Relaxed point defects in InCdNaBr2I2 (Pnma)

Each is one defect in a periodic cell, named by the atoms that it adds and removes. Nearby atoms may have rearranged, and its site needn't be the most stable one. Unless it was free, the lattice is the bulk crystal's, which may come from another functional.

One interstitial Br atom (Br25Cd12I24In12Na12, charge -1), relaxed in r2SCAN:
85
Lattice="0 -12.8089 0 -13.2577 0 0 0 0 -16.5703" pbc="T T T"
I -4.943 -11.823 -16.379
I -4.944 -3.274 -16.376
I -4.884 -7.539 -16.309
Br -0.763 -11.723 -15.402
Br -0.746 -7.586 -15.394
Br -0.787 -3.465 -15.404
Na -12.005 -9.68 -15.211
Na -12.016 -5.473 -15.174
Cd -7.816 -3.27 -14.958
Na -12.317 -1.2 -15.03
Cd -7.831 -11.81 -14.947
Cd -7.721 -7.538 -14.925
Br -10.355 -11.805 -13.896
Br -10.261 -7.559 -13.896
Br -10.351 -3.295 -13.915
In -3.022 -11.246 -13.658
In -3.023 -4.125 -13.64
Br -3.28 -1.22 -13.641
In -2.941 -7.848 -13.473
I -6.739 -9.691 -13.132
I -6.76 -5.393 -13.124
I -6.957 -1.135 -13.12
I -0.288 -9.614 -11.707
I -0.274 -5.406 -11.714
I -0.094 -1.096 -11.643
In -9.535 -9.687 -11.195
In -9.539 -5.387 -11.195
In -9.653 -1.134 -11.211
Br -3.745 -11.762 -10.477
Br -3.74 -3.318 -10.471
Br -3.782 -7.524 -10.348
Cd -1.104 -11.796 -9.87
Cd -1.096 -3.221 -9.897
Na -5.56 -1.135 -9.883
Cd -1.11 -7.5 -9.785
Br -7.668 -11.796 -9.744
Na -5.599 -9.675 -9.72
Br -7.686 -7.537 -9.714
Na -5.605 -5.389 -9.715
Br -7.666 -3.28 -9.738
I -11.477 -11.762 -8.653
I -11.492 -7.524 -8.659
I -11.475 -3.276 -8.651
I -1.688 -1.118 -7.786
I -1.695 -9.676 -7.749
I -1.681 -5.36 -7.747
Br -5.701 -1.127 -6.936
Na -7.837 -11.814 -6.826
Br -5.723 -9.664 -6.843
Na -7.829 -7.538 -6.776
Br -5.721 -5.411 -6.838
Na -7.826 -3.257 -6.819
Cd -12.127 -9.664 -6.606
Cd -12.127 -5.382 -6.607
Cd -12.131 -1.119 -6.642
Br -9.578 -1.128 -5.679
Br -9.576 -9.669 -5.637
Br -9.577 -5.399 -5.643
In -3.799 -11.818 -5.516
In -3.765 -7.527 -5.503
In -3.801 -3.24 -5.512
I -13.079 -11.813 -4.783
I -13.066 -7.528 -4.787
I -13.073 -3.241 -4.776
I -6.555 -11.797 -3.58
I -6.565 -3.278 -3.591
I -6.511 -7.538 -3.517
In -10.395 -11.854 -2.859
In -10.352 -7.548 -2.901
Br -2.965 -9.677 -2.775
Br -2.968 -5.415 -2.782
In -10.399 -3.255 -2.849
Br -3.002 -1.142 -2.795
Cd -5.51 -9.684 -1.756
Cd -5.518 -5.385 -1.76
Cd -5.571 -1.143 -1.816
Na -1.152 -11.825 -1.669
Na -1.125 -7.552 -1.672
Na -1.152 -3.288 -1.668
Br -12.228 -9.684 -1.593
Br -12.226 -5.433 -1.58
Br -12.289 -1.157 -1.476
I -8.424 -9.665 -0.376
I -8.432 -5.424 -0.378
I -8.45 -1.136 -0.418

One interstitial I atom (Br24Cd12I25In12Na12, charge +1), loosely relaxed in r2SCAN:
85
Lattice="0 -12.8089 0 -13.2577 0 0 0 0 -16.5703" pbc="T T T"
I -4.676 -3.242 -16.298
I -4.943 -11.726 -16.234
I -4.906 -7.486 -16.24
Cd -7.818 -11.601 -15.158
Cd -7.37 -3.371 -15.175
Br -1.034 -11.728 -15.146
Br -1.053 -7.453 -15.104
Na -12.236 -5.446 -15.052
Br -0.821 -3.153 -15.102
Na -12.186 -9.558 -15.046
Cd -7.754 -7.511 -14.991
Na -12.154 -0.953 -15.044
Br -10.341 -11.673 -14.292
Br -10.328 -7.448 -14.047
In -2.786 -1.07 -13.823
Br -9.968 -3.267 -13.716
In -2.912 -9.601 -13.624
In -2.838 -5.305 -13.615
I -6.849 -9.666 -13.175
I -6.713 -5.393 -13.148
I -6.461 -1.113 -13.136
In -8.582 -2.154 -11.808
I -0.098 -9.591 -11.706
I -0.108 -5.27 -11.699
I -0.446 -1.042 -11.715
In -9.621 -6.106 -11.174
Br -3.59 -7.415 -11.068
Br -3.664 -11.612 -11.034
In -9.215 -9.904 -10.835
Br -3.779 -3.18 -10.848
I -10.163 -0.335 -10.822
Cd -1.206 -11.626 -9.866
Cd -1.068 -7.445 -9.92
Cd -1.218 -3.16 -9.853
Na -5.296 -5.418 -9.752
Br -7.691 -3.487 -9.815
Br -7.411 -7.498 -9.632
Na -5.127 -0.86 -9.567
Br -7.165 -11.479 -9.47
Na -5.123 -9.474 -9.513
I -11.559 -7.411 -8.507
I -11.654 -3.114 -8.532
I -11.773 -11.485 -8.31
I -1.998 -9.468 -7.923
I -1.873 -5.301 -7.913
I -1.923 -0.973 -7.863
Br -5.852 -5.192 -6.908
Br -5.835 -1.119 -6.799
Na -7.884 -7.392 -6.711
Na -7.825 -11.679 -6.629
Br -5.731 -9.48 -6.624
Cd -12.247 -5.219 -6.578
Na -7.95 -3.126 -6.486
Cd -12.289 -0.99 -6.488
Cd -12.225 -9.477 -6.298
Br -9.71 -5.287 -5.521
In -3.879 -3.174 -5.498
Br -9.729 -0.966 -5.519
Br -9.642 -9.518 -5.434
In -3.853 -7.353 -5.425
In -3.802 -11.676 -5.336
I -0.026 -7.342 -4.733
I 0.001 -3.134 -4.728
I -0.045 -11.682 -4.625
I -6.58 -11.742 -3.472
I -6.57 -7.385 -3.504
I -6.52 -3.19 -3.43
In -10.512 -11.708 -2.779
In -10.499 -7.395 -2.824
In -10.506 -3.157 -2.824
Br -3.048 -9.576 -2.729
Br -2.927 -5.316 -2.669
Br -2.97 -1.018 -2.668
Cd -5.58 -9.562 -1.744
Cd -5.461 -5.37 -1.729
Cd -5.5 -1.03 -1.715
Na -1.216 -11.694 -1.512
Na -1.248 -7.456 -1.476
Na -1.185 -3.15 -1.496
Br -12.389 -9.537 -1.384
Br -12.367 -5.291 -1.364
Br -12.333 -1.038 -1.363
I -8.433 -9.511 -0.56
I -8.427 -5.341 -0.424
I -8.335 -1.164 -0.31

One interstitial I atom (Br24Cd12I25In12Na12, charge -1), loosely relaxed in r2SCAN:
85
Lattice="0 -12.8089 0 -13.2577 0 0 0 0 -16.5703" pbc="T T T"
I -4.849 -11.717 -16.006
I -5.049 -3.055 -15.956
I -5.045 -7.619 -15.89
Br -0.89 -11.677 -15.106
Na -11.79 -5.36 -15.112
Na -11.883 -0.89 -15.056
Na -11.999 -9.622 -14.956
Br -0.771 -7.532 -15.016
I -0.844 -3.054 -15.034
Cd -7.727 -11.694 -14.798
Cd -7.776 -7.431 -14.812
Cd -7.77 -3.19 -14.842
In -2.894 -5.41 -14.054
Br -10.277 -3.115 -13.762
Br -10.281 -11.678 -13.744
In -2.791 -9.56 -13.682
Br -10.287 -7.484 -13.729
In -2.909 -0.964 -13.585
I -6.833 -1.01 -12.955
I -6.844 -9.592 -12.92
I -6.799 -5.299 -12.942
I -0.106 -9.562 -11.669
I -0.172 -5.292 -11.685
I -0.115 -0.97 -11.667
In -9.502 -5.282 -11.053
In -9.528 -1.029 -11.069
In -9.527 -9.544 -11.037
Br -3.724 -11.662 -10.848
Br -3.714 -7.455 -10.815
Br -3.699 -3.1 -10.849
Cd -1.16 -11.676 -9.912
Cd -1.152 -7.403 -9.914
Cd -1.136 -3.147 -9.933
Na -5.545 -9.556 -9.8
Na -5.493 -5.279 -9.84
Na -5.537 -0.982 -9.844
Br -7.662 -11.687 -9.703
Br -7.624 -7.405 -9.612
Br -7.614 -3.153 -9.626
I -11.418 -11.671 -8.56
I -11.499 -7.408 -8.581
I -11.494 -3.153 -8.597
I -1.727 -9.584 -7.873
I -1.714 -0.966 -7.874
I -1.75 -5.269 -7.841
Br -5.83 -9.667 -6.889
Br -5.677 -5.281 -6.865
Br -5.85 -0.851 -6.929
Na -7.989 -11.67 -6.825
Na -7.811 -7.416 -6.711
Na -7.808 -3.147 -6.721
Cd -12.095 -9.569 -6.56
Cd -12.118 -5.292 -6.57
Cd -12.08 -0.983 -6.577
In -3.771 -2.975 -5.758
In -3.747 -7.518 -5.712
Br -9.551 -5.285 -5.558
In -3.923 -11.682 -5.513
Br -9.545 -9.532 -5.533
Br -9.536 -1.024 -5.531
I -13.039 -7.46 -4.751
I -12.996 -3.112 -4.773
I -13.096 -11.69 -4.738
Br -2.78 -5.206 -4.093
I -6.364 -3.139 -3.359
I -6.398 -11.679 -3.308
I -6.313 -7.389 -3.305
In -10.323 -11.716 -2.798
In -10.3 -7.451 -2.769
In -10.28 -3.188 -2.765
Br -2.879 -9.551 -2.454
Br -2.912 -1.075 -2.493
Cd -4.781 -5.229 -2.232
Na -1.045 -3.169 -1.642
Na -1.13 -11.737 -1.456
Cd -5.417 -9.564 -1.459
Br -12.222 -5.326 -1.479
Cd -5.441 -1.017 -1.465
Na -0.984 -7.571 -1.406
Br -12.22 -1.02 -1.412
Br -12.192 -9.618 -1.348
Br -2.663 -5.384 -0.688
I -8.425 -9.629 -0.27
I -8.445 -0.971 -0.279
I -8.525 -5.321 -0.201

One interstitial Na atom (Br24Cd12I24In12Na13, charge +1), relaxed in r2SCAN:
85
Lattice="0 -12.8089 0 -13.2577 0 0 0 0 -16.5703" pbc="T T T"
I -4.91 -11.742 -16.176
I -4.857 -7.468 -16.202
I -4.914 -3.203 -16.175
Na -2.511 -1.069 -16.159
Br -0.922 -11.689 -15.323
Br -0.921 -3.255 -15.322
Br -0.93 -7.47 -15.173
Na -12.018 -9.602 -15.11
Na -12.017 -5.34 -15.11
Na -12.07 -1.067 -15.076
Cd -7.788 -11.717 -14.897
Cd -7.725 -7.47 -14.911
Cd -7.788 -3.219 -14.899
Br -10.315 -11.746 -13.897
Br -10.273 -7.47 -13.922
Br -10.313 -3.195 -13.9
In -2.785 -9.608 -13.826
In -2.783 -5.333 -13.827
I -6.765 -9.606 -13.092
I -6.762 -5.33 -13.097
I -6.81 -1.07 -13.065
In -3.233 -1.066 -12.946
I -0.164 -9.625 -11.774
I -0.167 -5.317 -11.777
I -0.172 -1.066 -11.775
In -9.494 -9.585 -11.164
In -9.493 -5.353 -11.16
In -9.498 -1.064 -11.098
Br -3.668 -7.471 -10.966
Br -3.667 -11.817 -10.841
Br -3.667 -3.125 -10.842
Cd -1.135 -7.471 -9.974
Cd -1.024 -11.731 -9.887
Cd -1.025 -3.212 -9.887
Na -5.495 -9.566 -9.814
Na -5.495 -5.377 -9.816
Br -7.6 -11.729 -9.698
Br -7.596 -7.47 -9.69
Br -7.597 -3.212 -9.699
Na -5.57 -1.066 -9.693
I -11.478 -11.737 -8.652
I -11.52 -7.471 -8.688
I -11.48 -3.204 -8.656
I -1.751 -9.601 -7.913
I -1.751 -5.342 -7.915
I -1.716 -1.066 -7.884
Br -5.671 -9.628 -6.872
Br -5.671 -5.314 -6.873
Na -7.83 -11.725 -6.771
Na -7.808 -7.472 -6.762
Na -7.829 -3.217 -6.771
Br -5.708 -1.066 -6.826
Cd -12.136 -9.576 -6.645
Cd -12.135 -5.363 -6.646
Cd -12.127 -1.066 -6.643
Br -9.596 -9.606 -5.637
Br -9.594 -5.335 -5.635
Br -9.599 -1.066 -5.624
In -3.825 -11.707 -5.511
In -3.823 -3.237 -5.514
In -3.751 -7.473 -5.396
I -13.106 -11.737 -4.847
I -13.112 -7.471 -4.826
I -13.107 -3.204 -4.845
I -6.475 -11.731 -3.472
I -6.476 -7.471 -3.492
I -6.472 -3.209 -3.47
In -10.378 -11.745 -2.891
In -10.338 -7.472 -2.911
In -10.371 -3.197 -2.893
Br -2.978 -9.572 -2.685
Br -2.977 -5.369 -2.682
Br -2.929 -1.067 -2.427
Na -1.003 -11.591 -1.777
Na -0.995 -3.352 -1.777
Cd -5.512 -9.586 -1.664
Cd -5.512 -5.355 -1.665
Cd -5.621 -1.066 -1.679
Na -1.133 -7.471 -1.556
Br -12.224 -9.547 -1.46
Br -12.221 -5.397 -1.46
Br -12.307 -1.065 -1.459
I -8.365 -9.598 -0.378
I -8.358 -5.335 -0.374
I -8.41 -1.063 -0.354

One interstitial Cd atom (Br24Cd13I24In12Na12, charge +2), relaxed in r2SCAN:
85
Lattice="0 -12.8089 0 -13.2577 0 0 0 0 -16.5703" pbc="T T T"
I -4.803 -3.201 -16.26
I -4.909 -11.743 -16.198
I -4.91 -7.473 -16.198
Br -1.021 -11.679 -15.134
Br -1.022 -7.536 -15.135
Na -12.11 -9.607 -15.047
Cd -7.533 -3.202 -14.979
Br -1.03 -3.203 -15.01
Cd -7.749 -11.709 -14.884
Cd -7.749 -7.504 -14.884
Na -12.284 -5.476 -14.793
Na -12.284 -0.93 -14.794
Br -10.39 -3.202 -14.635
Br -10.29 -11.714 -13.897
Br -10.289 -7.499 -13.898
In -2.876 -9.607 -13.658
In -2.905 -5.362 -13.634
In -2.906 -1.044 -13.634
I -6.757 -9.606 -13.063
I -6.842 -5.322 -13.108
I -6.841 -1.084 -13.108
I -0.105 -9.609 -11.715
I -0.127 -5.357 -11.7
I -0.129 -1.05 -11.698
In -9.532 -9.607 -11.22
In -9.435 -5.385 -10.96
Br -3.655 -3.204 -10.958
In -9.435 -1.019 -10.961
Br -3.65 -11.737 -10.897
Br -3.649 -7.479 -10.897
Cd -1.108 -11.712 -9.904
Cd -1.107 -7.503 -9.905
Cd -1.123 -3.204 -9.937
Na -5.444 -9.607 -9.828
Na -5.406 -5.348 -9.8
Na -5.403 -1.06 -9.799
Br -7.578 -11.785 -9.692
Br -7.579 -7.43 -9.691
Br -7.539 -3.202 -9.728
I -11.452 -11.745 -8.573
I -11.452 -7.465 -8.57
I -11.517 -3.2 -8.604
I -1.782 -5.335 -7.885
I -1.782 -1.071 -7.886
I -1.699 -9.608 -7.84
Br -5.625 -9.606 -6.899
Br -5.634 -5.35 -6.874
Na -7.616 -3.202 -6.88
Br -5.635 -1.055 -6.873
Na -7.7 -11.686 -6.744
Na -7.7 -7.527 -6.741
Cd -12.277 -5.35 -6.664
Cd -12.277 -1.053 -6.665
Cd -12.132 -9.606 -6.551
Br -9.567 -5.207 -5.621
Br -9.566 -1.196 -5.622
Br -9.588 -9.607 -5.495
In -3.75 -3.204 -5.508
In -3.734 -11.717 -5.422
In -3.734 -7.497 -5.421
I -13.08 -11.778 -4.739
I -13.08 -7.435 -4.738
I -13.006 -3.203 -4.731
In -9.974 -3.201 -3.705
I -6.475 -11.734 -3.509
I -6.476 -7.48 -3.508
I -6.452 -3.202 -3.523
In -10.38 -11.663 -2.795
In -10.382 -7.546 -2.794
Br -3.004 -9.607 -2.657
Br -2.896 -5.343 -2.672
Br -2.897 -1.062 -2.673
Cd -5.554 -9.608 -1.651
Cd -5.425 -5.379 -1.719
Cd -5.427 -1.027 -1.719
Na -1.279 -11.678 -1.464
Na -1.279 -7.537 -1.465
Br -12.308 -9.606 -1.43
Na -1.287 -3.201 -1.358
Br -12.309 -5.283 -1.184
Br -12.309 -1.121 -1.185
Cd -10.569 -3.202 -0.865
I -8.314 -5.351 -0.475
I -8.314 -1.054 -0.475
I -8.409 -9.606 -0.382

One interstitial Cd atom (Br24Cd13I24In12Na12, charge +1, atomic moments summing to 0.6 μB), relaxed in r2SCAN:
85
Lattice="0 -12.8089 0 -13.2577 0 0 0 0 -16.5703" pbc="T T T"
I -4.851 -11.737 -16.2
I -4.852 -7.486 -16.204
I -4.839 -3.207 -16.249
Br -1.016 -11.667 -15.099
Br -1.016 -7.55 -15.099
Br -1.021 -3.202 -15.053
Na -12.098 -9.608 -15.015
Cd -7.732 -11.718 -14.89
Cd -7.732 -7.495 -14.89
Cd -7.608 -3.203 -14.946
Na -12.265 -5.473 -14.831
Na -12.265 -0.933 -14.832
Br -10.399 -3.203 -14.44
Br -10.283 -11.711 -13.876
Br -10.284 -7.504 -13.878
In -2.886 -9.609 -13.65
In -2.893 -5.356 -13.643
In -2.893 -1.051 -13.642
I -6.765 -9.607 -13.081
I -6.812 -5.319 -13.095
I -6.814 -1.085 -13.096
I -0.133 -9.606 -11.722
I -0.139 -5.344 -11.721
I -0.139 -1.062 -11.722
In -9.541 -9.605 -11.237
In -9.42 -5.378 -10.984
In -9.421 -1.026 -10.983
Br -3.645 -11.739 -10.89
Br -3.645 -7.475 -10.893
Br -3.642 -3.203 -10.938
Cd -1.095 -11.716 -9.898
Cd -1.096 -7.497 -9.899
Cd -1.105 -3.202 -9.925
Na -5.445 -9.606 -9.822
Na -5.407 -5.349 -9.797
Na -5.405 -1.058 -9.797
Br -7.572 -11.777 -9.697
Br -7.572 -7.436 -9.695
Br -7.531 -3.203 -9.702
I -11.52 -3.203 -8.675
I -11.49 -11.715 -8.63
I -11.489 -7.492 -8.62
I -1.722 -9.606 -7.853
I -1.747 -5.336 -7.89
I -1.747 -1.07 -7.889
Br -5.642 -9.606 -6.899
Br -5.627 -5.346 -6.873
Br -5.624 -1.059 -6.874
Na -7.717 -11.69 -6.757
Na -7.718 -7.521 -6.753
Na -7.66 -3.202 -6.833
Cd -12.201 -5.344 -6.657
Cd -12.202 -1.058 -6.662
Cd -12.118 -9.606 -6.561
Br -9.545 -5.35 -5.763
Br -9.542 -1.046 -5.785
Br -9.589 -9.605 -5.528
In -3.725 -3.203 -5.473
In -3.747 -11.726 -5.42
In -3.747 -7.488 -5.418
I -13.078 -11.762 -4.766
I -13.084 -7.45 -4.765
I -13.026 -3.202 -4.755
In -9.909 -3.188 -3.686
I -6.473 -11.737 -3.489
I -6.473 -7.478 -3.488
I -6.427 -3.204 -3.498
In -10.437 -11.712 -2.77
In -10.44 -7.499 -2.773
Br -2.988 -9.608 -2.686
Br -2.932 -5.337 -2.685
Br -2.933 -1.07 -2.688
Cd -5.528 -9.61 -1.65
Cd -5.449 -5.384 -1.68
Cd -5.45 -1.027 -1.681
Na -1.294 -11.687 -1.455
Na -1.295 -7.527 -1.455
Br -12.32 -9.608 -1.399
Na -1.246 -3.202 -1.421
Br -12.419 -5.414 -1.204
Br -12.416 -0.992 -1.204
Cd -10.635 -3.206 -0.808
I -8.384 -9.609 -0.374
I -8.286 -5.411 -0.387
I -8.289 -0.993 -0.386

One interstitial In atom (Br24Cd12I24In13Na12, charge +3), relaxed in r2SCAN:
85
Lattice="0 -12.8089 0 -13.2577 0 0 0 0 -16.5703" pbc="T T T"
I -4.794 -3.203 -16.329
I -4.958 -11.76 -16.216
I -4.956 -7.456 -16.217
Br -1.04 -11.683 -15.153
Br -1.039 -7.53 -15.154
Na -12.124 -9.606 -15.049
Cd -7.456 -3.202 -15.019
Br -1.057 -3.201 -14.965
Cd -7.757 -11.678 -14.842
Cd -7.757 -7.533 -14.843
Br -10.431 -3.202 -14.825
Na -12.335 -0.919 -14.751
Na -12.334 -5.484 -14.749
Br -10.3 -11.718 -13.899
Br -10.299 -7.493 -13.898
In -2.875 -9.605 -13.65
In -2.929 -5.372 -13.594
In -2.93 -1.031 -13.596
I -6.874 -5.31 -13.132
I -6.876 -1.095 -13.133
I -6.733 -9.605 -13.041
I -0.092 -9.607 -11.711
I -0.116 -5.354 -11.669
I -0.117 -1.051 -11.669
In -9.535 -9.607 -11.218
Br -3.657 -3.204 -10.957
Br -3.629 -11.74 -10.888
Br -3.629 -7.477 -10.888
In -9.433 -5.392 -10.919
In -9.434 -1.018 -10.918
Cd -1.093 -11.701 -9.902
Cd -1.091 -7.513 -9.902
Cd -1.133 -3.202 -9.935
Na -5.421 -9.61 -9.842
Na -5.4 -5.349 -9.803
Na -5.399 -1.061 -9.8
Br -7.559 -11.785 -9.702
Br -7.557 -7.432 -9.701
Br -7.533 -3.204 -9.73
I -11.412 -11.747 -8.547
I -11.412 -7.464 -8.546
I -11.494 -3.202 -8.542
I -1.792 -5.328 -7.88
I -1.791 -1.077 -7.878
I -1.662 -9.608 -7.831
Br -5.562 -9.608 -6.916
Br -5.629 -5.347 -6.877
Na -7.589 -3.203 -6.887
Br -5.629 -1.059 -6.876
Na -7.622 -11.653 -6.77
Na -7.621 -7.561 -6.77
Cd -12.325 -5.369 -6.676
Cd -12.324 -1.034 -6.677
Cd -12.111 -9.607 -6.538
Br -9.565 -9.606 -5.463
Br -9.557 -5.196 -5.534
In -3.788 -3.205 -5.525
Br -9.556 -1.209 -5.536
In -3.702 -11.721 -5.421
In -3.7 -7.495 -5.42
I -13.063 -11.786 -4.713
I -13.064 -7.427 -4.712
I -12.955 -3.202 -4.654
In -10.018 -3.201 -3.811
I -6.492 -11.729 -3.531
I -6.492 -7.486 -3.535
I -6.544 -3.201 -3.537
In -10.345 -11.604 -2.804
In -10.346 -7.604 -2.805
Br -3.041 -9.608 -2.682
Br -2.881 -5.344 -2.689
Br -2.882 -1.062 -2.687
Cd -5.419 -5.391 -1.78
Cd -5.419 -1.017 -1.778
Cd -5.588 -9.608 -1.654
Na -1.336 -11.638 -1.461
Na -1.336 -7.576 -1.462
Br -12.329 -9.606 -1.439
Na -1.371 -3.202 -1.295
Br -12.287 -5.203 -1.146
Br -12.289 -1.198 -1.149
In -10.493 -3.201 -0.998
I -8.328 -5.346 -0.499
I -8.328 -1.06 -0.5
I -8.438 -9.606 -0.362

One interstitial In atom (Br24Cd12I24In13Na12, charge +1), relaxed in r2SCAN:
85
Lattice="0 -12.8089 0 -13.2577 0 0 0 0 -16.5703" pbc="T T T"
I -4.916 -11.734 -16.21
I -4.918 -7.478 -16.214
I -4.921 -3.203 -16.231
Br -1.038 -11.725 -15.177
Br -1.037 -7.486 -15.176
Na -12.232 -5.45 -15.216
Br -1.057 -3.203 -15.201
Na -12.233 -0.95 -15.216
Na -12.153 -9.606 -15.106
Cd -7.721 -3.201 -15.099
Cd -7.759 -11.727 -14.973
Cd -7.764 -7.482 -14.971
Br -10.484 -3.198 -14.725
Br -10.322 -11.704 -13.942
Br -10.326 -7.505 -13.939
In -2.935 -5.339 -13.814
In -2.933 -1.071 -13.814
In -2.91 -9.606 -13.686
I -6.798 -9.605 -13.115
I -6.918 -5.3 -13.139
I -6.909 -1.1 -13.144
I -0.115 -9.608 -11.761
I -0.178 -5.318 -11.787
In -10.866 -3.201 -11.843
I -0.179 -1.084 -11.787
In -9.66 -9.604 -11.48
Br -3.593 -11.749 -10.979
Br -3.593 -7.462 -10.985
Br -3.711 -3.201 -10.966
In -9.182 -5.612 -10.826
In -9.187 -0.788 -10.844
Cd -1.078 -11.712 -9.894
Cd -1.08 -7.505 -9.896
Cd -1.224 -3.203 -9.883
Na -5.283 -9.606 -9.759
Na -5.318 -5.353 -9.721
Br -7.612 -3.2 -9.664
Na -5.318 -1.052 -9.722
Br -7.421 -11.716 -9.625
Br -7.418 -7.502 -9.627
I -11.503 -11.734 -8.638
I -11.506 -7.481 -8.635
I -11.563 -3.207 -8.544
I -1.771 -9.609 -7.91
I -1.782 -5.363 -7.925
I -1.781 -1.05 -7.922
Br -5.654 -9.608 -6.846
Br -5.696 -5.312 -6.839
Br -5.695 -1.093 -6.839
Na -7.772 -11.728 -6.671
Na -7.772 -7.486 -6.673
Na -7.815 -3.203 -6.679
Cd -12.148 -9.608 -6.615
Cd -12.169 -5.366 -6.543
Cd -12.167 -1.042 -6.547
Br -9.621 -9.608 -5.612
Br -9.621 -5.355 -5.595
Br -9.621 -1.051 -5.597
In -3.803 -11.746 -5.402
In -3.802 -7.468 -5.401
In -3.819 -3.204 -5.428
I -13.169 -11.719 -4.823
I -13.17 -7.495 -4.82
I -13.174 -3.204 -4.801
I -6.518 -11.716 -3.512
I -6.519 -7.495 -3.511
I -6.519 -3.204 -3.488
In -10.453 -11.72 -2.873
In -10.451 -7.495 -2.875
In -10.467 -3.202 -2.81
Br -3.035 -9.606 -2.692
Br -3.019 -5.35 -2.673
Br -3.018 -1.056 -2.673
Cd -5.57 -9.607 -1.675
Cd -5.557 -5.36 -1.71
Cd -5.557 -1.046 -1.711
Na -1.245 -11.719 -1.566
Na -1.245 -7.491 -1.565
Na -1.237 -3.203 -1.573
Br -12.385 -5.363 -1.501
Br -12.387 -1.04 -1.501
Br -12.372 -9.606 -1.432
I -8.374 -5.395 -0.483
I -8.372 -1.009 -0.485
I -8.42 -9.606 -0.406

One interstitial In atom (Br24Cd12I24In13Na12, charge +2, atomic moments summing to 0.7 μB), relaxed in r2SCAN:
85
Lattice="0 -12.8089 0 -13.2577 0 0 0 0 -16.5703" pbc="T T T"
I -4.832 -3.204 -16.283
I -4.887 -11.737 -16.196
I -4.887 -7.481 -16.196
Br -1.034 -11.668 -15.115
Br -1.034 -7.546 -15.115
Na -12.122 -9.607 -15.027
Cd -7.567 -3.202 -14.975
Br -1.047 -3.202 -15
Cd -7.741 -11.701 -14.872
Cd -7.741 -7.511 -14.871
Na -12.306 -5.484 -14.773
Na -12.306 -0.919 -14.773
Br -10.414 -3.202 -14.555
Br -10.29 -11.711 -13.885
Br -10.289 -7.502 -13.886
In -2.887 -9.608 -13.643
In -2.917 -5.368 -13.604
In -2.918 -1.037 -13.605
I -6.752 -9.607 -13.059
I -6.829 -5.316 -13.106
I -6.83 -1.089 -13.105
I -0.109 -9.605 -11.714
I -0.128 -5.359 -11.695
I -0.129 -1.046 -11.695
In -9.543 -9.607 -11.228
In -9.426 -5.384 -10.966
In -9.427 -1.023 -10.966
Br -3.637 -11.739 -10.879
Br -3.635 -7.477 -10.881
Br -3.645 -3.203 -10.946
Cd -1.088 -11.707 -9.895
Cd -1.087 -7.507 -9.894
Cd -1.112 -3.203 -9.924
Na -5.443 -9.607 -9.821
Na -5.398 -5.345 -9.801
Na -5.398 -1.064 -9.799
Br -7.567 -11.787 -9.703
Br -7.566 -7.429 -9.703
Br -7.528 -3.203 -9.735
I -11.446 -11.733 -8.591
I -11.444 -7.479 -8.59
I -11.507 -3.201 -8.624
I -1.764 -5.338 -7.879
I -1.763 -1.069 -7.878
I -1.692 -9.608 -7.835
Br -5.611 -9.607 -6.903
Br -5.61 -5.346 -6.88
Na -7.591 -3.202 -6.89
Br -5.61 -1.059 -6.879
Na -7.673 -11.693 -6.764
Na -7.673 -7.52 -6.763
Cd -12.255 -5.354 -6.678
Cd -12.255 -1.049 -6.678
Cd -12.117 -9.607 -6.548
Br -9.541 -5.254 -5.71
Br -9.54 -1.149 -5.714
Br -9.579 -9.605 -5.482
In -3.738 -3.204 -5.502
In -3.721 -11.721 -5.423
In -3.72 -7.495 -5.423
I -13.073 -11.783 -4.741
I -13.076 -7.431 -4.741
I -12.98 -3.201 -4.737
In -9.91 -3.2 -3.812
I -6.481 -11.73 -3.506
I -6.482 -7.482 -3.505
I -6.485 -3.202 -3.531
In -10.387 -11.655 -2.796
In -10.389 -7.555 -2.799
Br -3.007 -9.607 -2.68
Br -2.922 -5.342 -2.692
Br -2.922 -1.064 -2.692
Cd -5.445 -5.392 -1.717
Cd -5.445 -1.015 -1.717
Cd -5.548 -9.608 -1.647
Na -1.308 -11.67 -1.455
Na -1.309 -7.544 -1.456
Br -12.313 -9.606 -1.422
Na -1.357 -3.202 -1.346
Br -12.405 -5.324 -1.165
Br -12.404 -1.078 -1.164
In -10.61 -3.202 -0.908
I -8.401 -9.606 -0.377
I -8.303 -5.399 -0.434
I -8.303 -1.004 -0.435
